Relaxed structures from a DFT study of the gas-phase reaction MoOF4 + cyclo[NHSiH2NHSiH2] → MoO(NHSiH2NHSiH2F)F3; second reactant: a molecular model of a silazane ring of two Si, surface modeled: silicon nitride

They can include metastable forms and fragments. Learned potentials proposed many of the starting structures.

A free molecule (4 F, 6 H, 1 Mo, 2 N, 1 O and 2 Si atoms, singlet), relaxed in ωB97X-D3(BJ):
16
pbc="F F F"
Mo -0.959 0.473 -1.383
F -2.092 0.128 0.08
F 0.557 1.142 -2.268
F -1.058 2.234 -0.747
N -0.185 -1.285 -1.32
H -0.43 -2.034 -1.952
Si 1.085 -1.263 -0.144
H 0.909 -2.304 0.893
H 2.429 -1.334 -0.759
N 0.759 0.329 0.485
H 1.406 1.058 0.203
Si -0.012 0.593 2.029
H -0.764 1.855 2.037
H -0.785 -0.62 2.346
F 1.147 0.731 3.133
O -2.008 0.297 -2.632
